Relaxed structures from a DFT study of these cases:
- methoxo(methyl)bis(methylcyclopentadienyl)hafnium adsorbed on amorphous Al2O3 with 7.2 OH per nm²
- the reaction O-H* + Hf(MeCp)2Me(OMe) → O-Hf(MeCp)2(OMe)* + CH4 (Hf(MeCp)2Me(OMe) = methoxo(methyl)bis(methylcyclopentadienyl)hafnium) on amorphous Al2O3 with 7.2 OH per nm²
- the reaction O-H* + Hf(MeCp)2Me(OMe) → O-Hf(MeCp)2Me* + MeOH (Hf(MeCp)2Me(OMe) = methoxo(methyl)bis(methylcyclopentadienyl)hafnium) on amorphous Al2O3 with 7.2 OH per nm²
- the reaction Hf(MeCp)2Me(OMe) → Hf(MeCp)2(OMe)* + Me* (Hf(MeCp)2Me(OMe) = methoxo(methyl)bis(methylcyclopentadienyl)hafnium) on amorphous Al2O3 with 7.2 OH per nm²

They can include metastable forms and reference structures, such as a clean host or a free molecule. Learned potentials proposed many of the starting structures, and made any amorphous part.

A slab (Al72H28O122), relaxed in r2SCAN+rVV10 with the first 104 atoms held:
222
Lattice="14.9465 0 0 -0.4733 14.8365 0 0 0 35" pbc="T T F"
H 10.179 3.767 6
H 2.469 11.185 6
H 1.038 0.044 6.199
H 8.275 7.462 6.199
H 3.041 3.541 6.731
H 10.277 10.959 6.731
O 0.355 0.411 6.761
O 10.582 3.503 6.829
O 7.592 7.829 6.761
O 2.872 10.921 6.829
H 12.92 3.476 7.071
H 5.21 10.895 7.071
O 3.419 3.941 7.52
O 10.655 11.36 7.52
H 5.532 0.909 7.611
H 12.769 8.327 7.611
O 12.959 4.206 7.703
H 6.51 6.627 7.696
O 5.249 11.624 7.703
H 13.746 14.045 7.696
O 0.907 3.279 7.923
O 9.609 5.759 7.856
O 8.144 10.697 7.923
O 1.899 13.177 7.856
O 2.869 1.349 8.008
O 5.553 1.782 8.013
O 10.105 8.767 8.008
O 12.79 9.2 8.013
O 9.796 0.95 8.106
Al 0.861 1.464 8.097
Al 9.611 2.621 8.104
O 7.967 3.343 8.13
Al 11.228 4.802 8.081
O 2.086 8.368 8.106
Al 8.097 8.883 8.097
Al 1.901 10.039 8.104
O 0.257 10.761 8.13
Al 3.518 12.22 8.081
O 6.423 5.827 8.281
O 13.659 13.245 8.281
Al 8.091 5.105 8.485
Al 0.382 12.523 8.485
Al 4.02 2.601 8.626
O 11.853 6.381 8.639
Al 11.257 10.019 8.626
O 4.143 13.8 8.639
O 14.057 1.818 8.656
O 6.348 9.236 8.656
Al 2.06 4.405 8.78
Al 10.14 7.227 8.85
Al 9.296 11.824 8.78
Al 2.43 14.646 8.85
Al 14.329 3.701 8.858
Al 6.619 11.12 8.858
O 3.364 5.818 9.201
O 10.6 13.236 9.201
Al 6.812 2.434 9.336
O 10.482 3.667 9.326
Al 14.049 9.853 9.336
O 2.772 11.086 9.326
Al 10.332 0.011 9.432
O 1.192 0.202 9.424
Al 2.622 7.429 9.432
O 8.428 7.62 9.424
O 5.396 3.583 9.509
O 0.506 5.039 9.528
Al 5.085 5.312 9.5
O 12.633 11.001 9.509
O 7.743 12.458 9.528
Al 12.322 12.73 9.5
O 2.82 3.28 9.972
O 10.057 10.698 9.972
Al 12.64 7.015 10.114
Al 4.93 14.433 10.114
O 6.635 0.832 10.174
Al 13.199 1.684 10.16
O 8.344 5.219 10.245
O 13.872 8.251 10.174
Al 5.489 9.102 10.16
O 0.634 12.638 10.245
O 11.574 0.961 10.329
O 3.864 8.38 10.329
O 13.266 3.426 10.36
O 5.556 10.844 10.36
O 3.74 0.205 10.503
O 10.977 7.623 10.503
O 8.234 2.634 10.619
O 0.524 10.053 10.619
Al 7.493 6.852 10.739
O 1.411 7.275 10.674
Al -0.217 14.27 10.739
O 8.648 14.694 10.674
Al 9.451 3.925 10.781
Al 1.741 11.344 10.781
O 5.783 6.028 10.955
O 13.02 13.446 10.955
O 13.334 5.786 11.122
O 5.624 13.205 11.122
Al 0.323 5.853 11.183
Al 7.559 13.271 11.183
O 14.385 0.993 11.252
O 6.675 8.411 11.252
Al 7.978 1.094 11.604
Al 0.268 8.512 11.604
Al 2.662 3.552 11.643
Al 9.899 10.971 11.643
Al 12.512 4.329 11.701
Al 4.802 11.747 11.701
O 10.707 4.464 11.953
O 2.996 11.883 11.952
Al 2.939 0.411 12.088
Al 11.051 0.921 12.083
Al 10.177 7.83 12.089
Al 3.341 8.34 12.083
O 1.126 4.376 12.191
O 8.62 6.932 12.211
O 8.363 11.795 12.192
O 0.909 14.35 12.211
O 4.003 4.339 12.503
O 11.24 11.757 12.503
O 9.551 1.701 12.569
O 2.817 2.098 12.575
O 0.146 6.92 12.621
O 1.842 9.12 12.568
O 10.056 9.518 12.576
O 7.382 14.338 12.62
O 12.364 2.043 12.666
Al 5.187 5.751 12.689
O 4.654 9.465 12.663
Al 12.423 13.17 12.688
O 6.638 1.695 12.771
O 13.877 9.114 12.772
Al 13.958 1.242 12.897
Al 6.246 8.661 12.898
O 3.727 6.922 13.064
O 10.961 14.339 13.063
O 11.381 7.192 13.18
O 3.668 14.608 13.18
O 6.647 4.771 13.323
O 13.884 12.19 13.323
O 12.703 4.534 13.511
O 6.234 7.07 13.533
O 4.992 11.954 13.511
O 13.469 14.488 13.533
Al 7.822 6.293 13.712
Al 0.111 13.712 13.713
Al 5.422 0.788 13.784
Al 6.65 3.112 13.832
Al 10.84 4.87 13.809
Al 12.661 8.206 13.784
Al 13.887 10.531 13.832
Al 3.13 12.292 13.808
Al 0.685 3.844 13.871
Al 7.921 11.263 13.872
O 14.489 2.511 13.961
O 6.778 9.931 13.961
Al 10.911 10.853 14.048
Al 3.675 3.438 14.05
Al 9.486 2.058 14.312
O 9.112 5.168 14.344
Al 0.341 6.88 14.325
Al 1.777 9.479 14.312
O 1.402 12.588 14.345
Al 7.575 14.298 14.324
O 5.064 2.455 14.498
Al 12.558 2.794 14.46
O 10.799 3.18 14.534
O 12.301 9.874 14.499
Al 4.848 10.216 14.459
O 3.09 10.6 14.532
H 8.693 4.258 14.66
H 0.982 11.675 14.66
O 8.081 2.933 14.798
O 2.058 3.127 14.786
O 0.11 5.204 14.805
O 0.373 10.355 14.798
O 9.294 10.544 14.787
O 7.347 12.623 14.806
O 1.332 0.052 14.922
O 9.496 0.334 14.879
O 3.968 5.087 14.911
Al 3.506 6.984 14.934
O 13.627 7.218 14.919
O 8.571 7.469 14.922
O 1.789 7.755 14.88
O 11.204 12.505 14.91
Al 10.739 14.4 14.931
O 5.915 14.636 14.919
Al 13.166 5.437 15.094
Al 5.454 12.857 15.096
O 12.304 1.099 15.176
O 4.599 8.521 15.173
O 11.391 5.755 15.343
O 3.68 13.174 15.344
Al 1.536 1.645 15.653
Al 8.773 9.062 15.653
O 13.115 3.792 15.942
H 4.014 5.038 15.883
Al 9.869 6.522 15.863
O 5.404 11.212 15.942
H 11.245 12.458 15.883
Al 2.155 13.939 15.862
H 12.574 0.998 16.098
H 4.918 8.408 16.077
H 13.921 3.406 16.346
H 6.209 10.826 16.347
O 3.041 0.885 16.359
O 10.279 8.304 16.359
O 3.597 6.68 16.693
O 10.824 14.105 16.695
O 0.35 2.199 16.793
O 7.58 9.61 16.79
H 3.606 1.167 17.078
H 10.852 8.588 17.071
O 9.171 5.875 17.289
H 3.02 7.156 17.288
O 1.456 13.296 17.289
H 10.195 14.532 17.274
H 9.324 4.969 17.549
H 1.603 12.389 17.549
H 0.159 1.653 17.557
H 7.409 9.076 17.567

A slab (Al72C13H44HfO122), relaxed in r2SCAN+rVV10 with the first 104 atoms held:
252
Lattice="14.9465 0 0 -0.4733 14.8365 0 0 0 35" pbc="T T F"
H 10.179 3.767 6
H 2.469 11.185 6
H 1.038 0.044 6.199
H 8.275 7.462 6.199
H 3.041 3.541 6.731
H 10.277 10.959 6.731
O 0.355 0.411 6.761
O 10.582 3.503 6.829
O 7.592 7.829 6.761
O 2.872 10.921 6.829
H 12.92 3.476 7.071
H 5.21 10.895 7.071
O 3.419 3.941 7.52
O 10.655 11.36 7.52
H 5.532 0.909 7.611
H 12.769 8.327 7.611
O 12.959 4.206 7.703
H 6.51 6.627 7.696
O 5.249 11.624 7.703
H 13.746 14.045 7.696
O 0.907 3.279 7.923
O 9.609 5.759 7.856
O 8.144 10.697 7.923
O 1.899 13.177 7.856
O 2.869 1.349 8.008
O 5.553 1.782 8.013
O 10.105 8.767 8.008
O 12.79 9.2 8.013
O 9.796 0.95 8.106
Al 0.861 1.464 8.097
Al 9.611 2.621 8.104
O 7.967 3.343 8.13
Al 11.228 4.802 8.081
O 2.086 8.368 8.106
Al 8.097 8.883 8.097
Al 1.901 10.039 8.104
O 0.257 10.761 8.13
Al 3.518 12.22 8.081
O 6.423 5.827 8.281
O 13.659 13.245 8.281
Al 8.091 5.105 8.485
Al 0.382 12.523 8.485
Al 4.02 2.601 8.626
O 11.853 6.381 8.639
Al 11.257 10.019 8.626
O 4.143 13.8 8.639
O 14.057 1.818 8.656
O 6.348 9.236 8.656
Al 2.06 4.405 8.78
Al 10.14 7.227 8.85
Al 9.296 11.824 8.78
Al 2.43 14.646 8.85
Al 14.329 3.701 8.858
Al 6.619 11.12 8.858
O 3.364 5.818 9.201
O 10.6 13.236 9.201
Al 6.812 2.434 9.336
O 10.482 3.667 9.326
Al 14.049 9.853 9.336
O 2.772 11.086 9.326
Al 10.332 0.011 9.432
O 1.192 0.202 9.424
Al 2.622 7.429 9.432
O 8.428 7.62 9.424
O 5.396 3.583 9.509
O 0.506 5.039 9.528
Al 5.085 5.312 9.5
O 12.633 11.001 9.509
O 7.743 12.458 9.528
Al 12.322 12.73 9.5
O 2.82 3.28 9.972
O 10.057 10.698 9.972
Al 12.64 7.015 10.114
Al 4.93 14.433 10.114
O 6.635 0.832 10.174
Al 13.199 1.684 10.16
O 8.344 5.219 10.245
O 13.872 8.251 10.174
Al 5.489 9.102 10.16
O 0.634 12.638 10.245
O 11.574 0.961 10.329
O 3.864 8.38 10.329
O 13.266 3.426 10.36
O 5.556 10.844 10.36
O 3.74 0.205 10.503
O 10.977 7.623 10.503
O 8.234 2.634 10.619
O 0.524 10.053 10.619
Al 7.493 6.852 10.739
O 1.411 7.275 10.674
Al -0.217 14.27 10.739
O 8.648 14.694 10.674
Al 9.451 3.925 10.781
Al 1.741 11.344 10.781
O 5.783 6.028 10.955
O 13.02 13.446 10.955
O 13.334 5.786 11.122
O 5.624 13.205 11.122
Al 0.323 5.853 11.183
Al 7.559 13.271 11.183
O 14.385 0.993 11.252
O 6.675 8.411 11.252
Al 7.978 1.094 11.604
Al 0.268 8.512 11.604
Al 2.665 3.553 11.643
Al 9.897 10.971 11.643
Al 12.511 4.328 11.701
Al 4.801 11.747 11.702
O 10.706 4.466 11.951
O 2.996 11.887 11.952
Al 2.941 0.41 12.087
Al 11.049 0.922 12.085
Al 10.176 7.829 12.088
Al 3.344 8.338 12.081
O 1.131 4.378 12.193
O 8.618 6.934 12.213
O 8.362 11.796 12.192
O 0.908 14.355 12.216
O 4.007 4.34 12.503
O 11.237 11.761 12.503
O 9.549 1.7 12.571
O 2.829 2.097 12.572
O 0.146 6.922 12.619
O 1.846 9.119 12.56
O 10.056 9.517 12.575
O 7.382 14.339 12.623
O 12.36 2.049 12.661
Al 5.19 5.752 12.69
O 4.654 9.468 12.662
Al 12.42 13.175 12.688
O 6.634 1.696 12.769
O 13.861 9.107 12.753
Al 13.953 1.247 12.895
Al 6.247 8.663 12.898
O 3.729 6.922 13.064
O 10.961 14.342 13.069
O 11.374 7.184 13.181
O 3.668 14.599 13.179
O 6.645 4.771 13.33
O 13.877 12.196 13.323
O 12.702 4.541 13.511
O 6.236 7.072 13.534
O 4.991 11.96 13.514
O 13.465 14.494 13.533
Al 7.823 6.297 13.718
Al 0.107 13.721 13.718
Al 5.421 0.785 13.779
Al 6.65 3.111 13.835
Al 10.843 4.88 13.808
Al 12.657 8.202 13.781
Al 13.877 10.528 13.799
Al 3.13 12.305 13.809
O 14.485 2.52 13.949
Al 0.689 3.844 13.874
Al 7.919 11.267 13.873
Al 3.677 3.436 14.047
O 6.776 9.935 13.962
Al 10.91 10.855 14.048
Al 9.489 2.061 14.315
O 9.114 5.171 14.342
Al 0.343 6.88 14.322
Al 1.782 9.479 14.299
O 1.399 12.595 14.348
Al 7.578 14.301 14.329
O 5.062 2.45 14.505
Al 12.56 2.804 14.461
O 10.801 3.186 14.532
O 12.3 9.872 14.489
Al 4.846 10.219 14.458
O 3.088 10.607 14.53
H 0.982 11.677 14.644
H 8.698 4.265 14.66
O 8.08 2.928 14.8
O 2.065 3.121 14.78
O 0.115 5.207 14.805
O 0.369 10.353 14.751
O 9.294 10.55 14.785
O 7.344 12.626 14.809
O 9.504 0.335 14.886
O 3.964 5.087 14.914
Al 3.504 6.985 14.934
O 13.629 7.222 14.918
O 8.572 7.472 14.931
O 1.79 7.758 14.871
O 11.207 12.505 14.916
Al 10.748 14.403 14.942
O 5.914 14.64 14.921
O 1.31 0.046 14.951
Al 13.17 5.439 15.098
Al 5.451 12.861 15.1
O 12.311 1.108 15.178
O 4.598 8.524 15.172
O 11.394 5.761 15.347
O 3.674 13.18 15.353
Al 1.533 1.649 15.665
Al 8.776 9.068 15.656
O 13.122 3.797 15.94
H 4.002 5.033 15.885
Al 9.877 6.533 15.872
O 5.402 11.214 15.945
H 11.265 12.433 15.885
Al 2.134 13.916 15.883
H 12.65 0.997 16.076
H 4.931 8.404 16.071
H 13.938 3.407 16.33
H 6.208 10.827 16.347
O 3.027 0.871 16.378
O 10.285 8.317 16.359
H 14.126 11.553 16.488
O 3.577 6.687 16.695
O 10.847 14.096 16.703
O 0.341 2.266 16.759
O 7.577 9.618 16.787
H 3.722 1.213 16.94
H 10.901 8.629 17.022
H 0.605 8.834 17.209
H 1.734 10.187 17.195
O 9.171 5.877 17.29
H 2.996 7.177 17.275
O 1.439 13.188 17.264
H 10.321 14.624 17.304
H 0.09 1.743 17.528
H 9.351 4.98 17.563
H 7.429 9.106 17.584
C 14.038 11.4 17.551
C 1.017 9.644 17.817
H 14.22 0.022 18.01
H 3.941 12.137 18.087
H 12.422 12.812 18.136
C -0.07 10.544 18.317
H 4.292 13.853 18.264
C 13.157 12.073 18.424
H 1.559 9.199 18.654
C 4.12 12.928 18.818
Hf 0.56 12.886 18.948
C 14.276 14.79 18.969
H 0.449 0.829 19.106
H 5.043 12.689 19.355
H 3.044 0.427 19.714
C 14.472 10.681 19.669
C 13.429 11.628 19.741
C 2.983 13.086 19.772
H 13.512 14.834 19.752
C 2.345 14.29 20.127
H 2.593 10.997 20.435
H -0.028 10.158 20.503
C 2.334 12.045 20.484
H 12.936 11.968 20.64
C 1.341 14.011 21.091
C 1.348 12.627 21.329
H 0.684 14.733 21.549
H 0.697 12.096 22.007

A slab (Al72C13H44HfO123), relaxed in r2SCAN+rVV10 with the first 104 atoms held:
253
Lattice="14.9465 0 0 -0.4733 14.8365 0 0 0 35" pbc="T T F"
H 10.179 3.767 6
H 2.469 11.185 6
H 1.038 0.044 6.198
H 8.275 7.462 6.198
H 3.041 3.541 6.731
H 10.277 10.959 6.731
O 0.355 0.411 6.761
O 10.582 3.503 6.828
O 7.592 7.829 6.761
O 2.872 10.921 6.828
H 12.92 3.476 7.071
H 5.21 10.894 7.071
O 3.419 3.941 7.52
O 10.655 11.36 7.52
H 5.532 0.909 7.611
H 12.769 8.327 7.611
O 12.959 4.206 7.703
H 6.51 6.627 7.696
O 5.249 11.624 7.703
H 13.746 14.045 7.696
O 0.908 3.279 7.923
O 9.609 5.759 7.856
O 8.144 10.697 7.923
O 1.899 13.177 7.856
O 2.869 1.349 8.008
O 5.553 1.782 8.013
O 10.106 8.767 8.008
O 12.79 9.2 8.013
O 9.796 0.95 8.106
Al 0.861 1.464 8.097
Al 9.611 2.621 8.104
O 7.967 3.343 8.13
Al 11.228 4.802 8.081
O 2.086 8.368 8.106
Al 8.097 8.882 8.097
Al 1.901 10.039 8.104
O 0.257 10.761 8.13
Al 3.518 12.22 8.081
O 6.422 5.827 8.281
O 13.659 13.245 8.281
Al 8.092 5.105 8.485
Al 0.382 12.523 8.485
Al 4.02 2.601 8.626
O 11.853 6.381 8.639
Al 11.257 10.019 8.626
O 4.143 13.8 8.639
O 14.058 1.818 8.656
O 6.348 9.236 8.656
Al 2.06 4.405 8.78
Al 10.14 7.227 8.85
Al 9.296 11.824 8.78
Al 2.43 14.646 8.85
Al 14.329 3.702 8.858
Al 6.62 11.12 8.858
O 3.364 5.818 9.201
O 10.6 13.236 9.201
Al 6.812 2.434 9.336
O 10.482 3.667 9.326
Al 14.048 9.853 9.336
O 2.772 11.086 9.326
Al 10.332 0.011 9.432
O 1.192 0.202 9.424
Al 2.622 7.429 9.432
O 8.428 7.62 9.424
O 5.396 3.583 9.509
O 0.506 5.039 9.528
Al 5.085 5.312 9.5
O 12.633 11.001 9.509
O 7.743 12.458 9.528
Al 12.322 12.73 9.5
O 2.82 3.28 9.972
O 10.057 10.698 9.972
Al 12.64 7.015 10.114
Al 4.93 14.433 10.114
O 6.635 0.832 10.174
Al 13.199 1.684 10.16
O 8.344 5.219 10.245
O 13.872 8.251 10.174
Al 5.489 9.102 10.16
O 0.634 12.638 10.245
O 11.574 0.961 10.329
O 3.864 8.38 10.329
O 13.266 3.426 10.36
O 5.556 10.844 10.36
O 3.74 0.205 10.503
O 10.977 7.623 10.503
O 8.234 2.634 10.619
O 0.524 10.052 10.619
Al 7.493 6.852 10.739
O 1.411 7.275 10.674
Al -0.216 14.27 10.739
O 8.648 14.694 10.674
Al 9.451 3.925 10.782
Al 1.741 11.344 10.782
O 5.783 6.028 10.955
O 13.02 13.446 10.955
O 13.334 5.786 11.122
O 5.624 13.205 11.122
Al 0.322 5.853 11.183
Al 7.559 13.271 11.183
O 14.385 0.993 11.252
O 6.675 8.411 11.252
Al 7.978 1.094 11.604
Al 0.268 8.512 11.604
Al 2.664 3.551 11.645
Al 9.899 10.973 11.642
Al 12.511 4.329 11.702
Al 4.802 11.747 11.698
O 2.999 11.89 11.946
O 10.706 4.463 11.954
Al 2.938 0.409 12.086
Al 11.048 0.92 12.083
Al 10.178 7.831 12.089
Al 3.341 8.34 12.083
O 1.128 4.374 12.195
O 8.621 6.933 12.211
O 8.364 11.797 12.193
O 0.906 14.353 12.213
O 4.003 4.34 12.511
O 11.241 11.757 12.502
O 9.549 1.701 12.57
O 2.819 2.095 12.573
O 0.145 6.92 12.621
O 1.842 9.122 12.566
O 10.057 9.52 12.578
O 7.381 14.339 12.621
O 12.36 2.042 12.667
Al 5.186 5.754 12.69
O 4.656 9.467 12.656
Al 12.42 13.171 12.687
O 6.633 1.693 12.771
O 13.876 9.115 12.769
Al 13.956 1.244 12.896
Al 6.248 8.66 12.897
O 3.73 6.924 13.067
O 10.956 14.337 13.064
O 11.381 7.194 13.18
O 3.664 14.599 13.18
O 6.643 4.77 13.328
O 13.88 12.193 13.326
O 12.7 4.535 13.512
O 6.235 7.071 13.534
O 4.997 11.96 13.507
O 13.461 14.49 13.531
Al 7.822 6.294 13.713
Al 0.103 13.714 13.712
Al 5.416 0.785 13.783
Al 6.646 3.11 13.833
Al 10.84 4.87 13.811
Al 12.664 8.206 13.784
Al 13.887 10.532 13.829
Al 3.136 12.307 13.797
Al 0.688 3.837 13.877
Al 7.921 11.265 13.874
O 14.482 2.514 13.959
O 6.779 9.934 13.954
Al 10.909 10.847 14.045
Al 3.675 3.444 14.06
Al 9.486 2.058 14.313
O 9.111 5.168 14.345
Al 0.345 6.878 14.326
Al 1.779 9.482 14.311
O 1.404 12.595 14.335
Al 7.573 14.299 14.325
Al 4.85 10.222 14.441
O 5.06 2.452 14.504
Al 12.559 2.793 14.461
O 10.799 3.18 14.537
O 12.302 9.874 14.5
O 3.092 10.61 14.513
H 8.69 4.256 14.659
H 0.991 11.687 14.664
O 8.08 2.933 14.798
O 2.062 3.112 14.791
O 0.112 5.202 14.805
O 0.372 10.357 14.795
O 9.293 10.542 14.79
O 7.347 12.625 14.81
O 1.308 0.045 14.939
O 9.494 0.335 14.882
O 3.951 5.09 14.925
Al 3.505 6.993 14.941
O 13.629 7.217 14.919
O 8.571 7.469 14.924
O 1.789 7.758 14.874
O 11.194 12.502 14.911
Al 10.735 14.397 14.932
O 5.912 14.638 14.92
Al 13.167 5.438 15.094
Al 5.451 12.859 15.101
O 12.302 1.097 15.182
O 4.596 8.534 15.167
O 11.391 5.757 15.343
O 3.677 13.172 15.345
Al 1.55 1.633 15.671
Al 8.768 9.062 15.658
O 13.118 3.792 15.943
H 3.993 5.042 15.898
Al 9.867 6.521 15.866
O 5.408 11.209 15.931
H 11.222 12.449 15.884
Al 2.125 13.892 15.862
H 12.574 0.998 16.103
H 4.889 8.433 16.082
H 13.933 3.415 16.337
H 6.21 10.815 16.336
O 3.028 0.836 16.388
O 10.271 8.303 16.371
O 3.595 6.702 16.698
O 10.814 14.098 16.698
O 0.374 2.231 16.8
O 7.576 9.624 16.788
H 3.216 10.588 16.93
H 3.666 1.115 17.045
H 10.825 8.578 17.101
O 1.405 13.12 17.202
O 9.176 5.874 17.295
H 3.091 7.257 17.295
H 0.591 10.227 17.339
H 10.188 14.539 17.271
H 14.23 14.324 17.446
H 0.09 1.661 17.517
H 9.302 4.958 17.537
H 7.376 9.092 17.56
C 2.742 10.413 17.884
H 4.843 14.697 17.996
C 1.351 10.236 18.107
H 13.004 13.493 18.393
C 13.765 14.272 18.436
H 13.707 0.373 18.637
H 5.322 11.208 18.639
Hf 1.912 12.529 18.973
O 3.739 13.271 18.98
C 4.427 14.473 18.992
C 3.401 10.416 19.138
H 4.268 0.488 19.293
H 1.769 0.826 19.263
H 5.346 9.546 19.254
C 4.871 10.527 19.36
C 1.147 10.156 19.5
C -0.165 13.997 19.492
H 5.274 14.435 19.69
C 0.985 14.77 19.789
H 0.2 10.018 19.999
C 2.41 10.283 20.136
H 5.094 10.896 20.361
H 14.015 12.137 20.417
C -0.171 12.901 20.382
C 1.655 14.176 20.885
H 2.593 10.257 21.2
C 0.948 13.015 21.252
H 2.571 14.528 21.335
H 1.204 12.338 22.052

A slab (Al72C13H44HfO123), relaxed in r2SCAN+rVV10 with the first 104 atoms held:
253
Lattice="14.9465 0 0 -0.4733 14.8365 0 0 0 35" pbc="T T F"
H 10.179 3.767 6
H 2.469 11.185 6
H 1.038 0.044 6.198
H 8.275 7.462 6.198
H 3.041 3.541 6.731
H 10.277 10.959 6.731
O 0.355 0.411 6.761
O 10.582 3.503 6.828
O 7.592 7.829 6.761
O 2.872 10.921 6.828
H 12.92 3.476 7.071
H 5.21 10.894 7.071
O 3.419 3.941 7.52
O 10.655 11.36 7.52
H 5.532 0.909 7.611
H 12.769 8.327 7.611
O 12.959 4.206 7.703
H 6.51 6.627 7.696
O 5.249 11.624 7.703
H 13.746 14.045 7.696
O 0.908 3.279 7.923
O 9.609 5.759 7.856
O 8.144 10.697 7.923
O 1.899 13.177 7.856
O 2.869 1.349 8.008
O 5.553 1.782 8.013
O 10.106 8.767 8.008
O 12.79 9.2 8.013
O 9.796 0.95 8.106
Al 0.861 1.464 8.097
Al 9.611 2.621 8.104
O 7.967 3.343 8.13
Al 11.228 4.802 8.081
O 2.086 8.368 8.106
Al 8.097 8.882 8.097
Al 1.901 10.039 8.104
O 0.257 10.761 8.13
Al 3.518 12.22 8.081
O 6.422 5.827 8.281
O 13.659 13.245 8.281
Al 8.092 5.105 8.485
Al 0.382 12.523 8.485
Al 4.02 2.601 8.626
O 11.853 6.381 8.639
Al 11.257 10.019 8.626
O 4.143 13.8 8.639
O 14.058 1.818 8.656
O 6.348 9.236 8.656
Al 2.06 4.405 8.78
Al 10.14 7.227 8.85
Al 9.296 11.824 8.78
Al 2.43 14.646 8.85
Al 14.329 3.702 8.858
Al 6.62 11.12 8.858
O 3.364 5.818 9.201
O 10.6 13.236 9.201
Al 6.812 2.434 9.336
O 10.482 3.667 9.326
Al 14.048 9.853 9.336
O 2.772 11.086 9.326
Al 10.332 0.011 9.432
O 1.192 0.202 9.424
Al 2.622 7.429 9.432
O 8.428 7.62 9.424
O 5.396 3.583 9.509
O 0.506 5.039 9.528
Al 5.085 5.312 9.5
O 12.633 11.001 9.509
O 7.743 12.458 9.528
Al 12.322 12.73 9.5
O 2.82 3.28 9.972
O 10.057 10.698 9.972
Al 12.64 7.015 10.114
Al 4.93 14.433 10.114
O 6.635 0.832 10.174
Al 13.199 1.684 10.16
O 8.344 5.219 10.245
O 13.872 8.251 10.174
Al 5.489 9.102 10.16
O 0.634 12.638 10.245
O 11.574 0.961 10.329
O 3.864 8.38 10.329
O 13.266 3.426 10.36
O 5.556 10.844 10.36
O 3.74 0.205 10.503
O 10.977 7.623 10.503
O 8.234 2.634 10.619
O 0.524 10.052 10.619
Al 7.493 6.852 10.739
O 1.411 7.275 10.674
Al -0.216 14.27 10.739
O 8.648 14.694 10.674
Al 9.451 3.925 10.782
Al 1.741 11.344 10.782
O 5.783 6.028 10.955
O 13.02 13.446 10.955
O 13.334 5.786 11.122
O 5.624 13.205 11.122
Al 0.322 5.853 11.183
Al 7.559 13.271 11.183
O 14.385 0.993 11.252
O 6.675 8.411 11.252
Al 7.978 1.094 11.604
Al 0.268 8.512 11.604
Al 2.664 3.551 11.645
Al 9.899 10.973 11.642
Al 12.511 4.329 11.702
Al 4.802 11.746 11.698
O 2.999 11.891 11.946
O 10.706 4.464 11.954
Al 2.937 0.409 12.086
Al 11.048 0.92 12.083
Al 10.178 7.83 12.089
Al 3.341 8.34 12.083
O 1.128 4.373 12.196
O 8.62 6.933 12.211
O 8.364 11.797 12.193
O 0.905 14.353 12.214
O 4.003 4.34 12.511
O 11.242 11.757 12.502
O 9.549 1.701 12.569
O 2.82 2.094 12.573
O 0.145 6.92 12.621
O 1.842 9.122 12.565
O 10.057 9.52 12.578
O 7.381 14.339 12.62
O 12.359 2.042 12.666
Al 5.186 5.754 12.689
O 4.656 9.468 12.655
Al 12.42 13.171 12.687
O 6.632 1.693 12.771
O 13.874 9.115 12.768
Al 13.955 1.243 12.896
Al 6.247 8.66 12.897
O 3.73 6.924 13.066
O 10.956 14.337 13.064
O 11.381 7.193 13.18
O 3.663 14.597 13.18
O 6.642 4.77 13.328
O 13.88 12.193 13.325
O 12.7 4.534 13.512
O 6.235 7.071 13.534
O 4.997 11.961 13.507
O 13.461 14.49 13.532
Al 7.822 6.294 13.714
Al 0.103 13.714 13.714
Al 5.415 0.785 13.783
Al 6.645 3.11 13.833
Al 10.84 4.87 13.811
Al 12.664 8.205 13.784
Al 13.886 10.532 13.827
Al 3.136 12.31 13.796
Al 0.688 3.835 13.878
Al 7.922 11.265 13.873
O 14.481 2.513 13.959
O 6.779 9.934 13.954
Al 10.909 10.847 14.045
Al 3.673 3.443 14.06
Al 9.485 2.059 14.312
O 9.111 5.168 14.345
Al 0.345 6.877 14.326
Al 1.779 9.482 14.309
O 1.404 12.595 14.337
Al 7.572 14.299 14.325
Al 4.849 10.223 14.441
O 5.059 2.452 14.504
Al 12.558 2.794 14.461
O 10.799 3.18 14.536
O 12.302 9.873 14.499
O 3.091 10.611 14.511
H 8.689 4.256 14.659
H 0.991 11.686 14.662
O 8.079 2.934 14.797
O 2.061 3.108 14.792
O 0.112 5.201 14.805
O 0.372 10.357 14.791
O 9.293 10.542 14.789
O 7.347 12.625 14.809
O 1.307 0.042 14.945
O 9.493 0.336 14.881
O 3.946 5.09 14.927
Al 3.504 6.992 14.941
O 13.629 7.216 14.919
O 8.571 7.47 14.925
O 1.789 7.758 14.872
O 11.194 12.501 14.911
Al 10.734 14.397 14.931
O 5.912 14.637 14.92
Al 13.167 5.437 15.095
Al 5.451 12.859 15.101
O 12.3 1.096 15.182
O 4.595 8.535 15.166
O 11.39 5.757 15.344
O 3.678 13.173 15.346
Al 1.549 1.631 15.675
Al 8.769 9.062 15.658
O 13.117 3.792 15.943
H 3.986 5.041 15.899
Al 9.867 6.521 15.866
O 5.407 11.209 15.932
H 11.218 12.447 15.883
Al 2.125 13.888 15.867
H 12.577 0.997 16.102
H 4.887 8.434 16.081
H 13.932 3.414 16.338
H 6.212 10.815 16.333
O 3.025 0.834 16.395
O 10.272 8.303 16.37
O 3.593 6.704 16.698
O 10.806 14.095 16.696
O 0.372 2.231 16.801
O 7.577 9.626 16.789
H 3.172 10.557 16.909
H 3.658 1.113 17.057
H 10.829 8.579 17.097
O 1.419 13.11 17.21
O 9.176 5.874 17.296
H 3.089 7.262 17.293
H 0.541 10.196 17.293
H 10.184 14.543 17.269
H 14.239 14.323 17.413
H 0.091 1.665 17.522
H 9.301 4.959 17.538
H 7.373 9.092 17.559
C 2.69 10.363 17.856
C 1.296 10.19 18.067
H 4.771 14.614 18.072
H 12.973 13.479 18.295
C 13.741 14.246 18.385
H 13.687 0.347 18.597
H 5.278 11.072 18.593
Hf 1.859 12.461 18.98
C 3.341 10.337 19.112
O 3.691 13.183 19.077
C 4.363 14.395 19.073
H 1.725 0.753 19.337
H 5.27 9.446 19.301
C 4.81 10.439 19.346
H 4.193 0.405 19.367
C 1.084 10.08 19.456
C -0.228 13.93 19.465
H 5.213 14.376 19.767
C 0.916 14.685 19.826
H 0.133 9.937 19.947
C 2.343 10.19 20.102
H 5.028 10.861 20.327
H 13.907 12.049 20.305
C -0.273 12.81 20.321
C 1.543 14.054 20.927
H 2.519 10.144 21.167
C 0.815 12.888 21.234
H 2.446 14.384 21.419
H 1.037 12.186 22.022
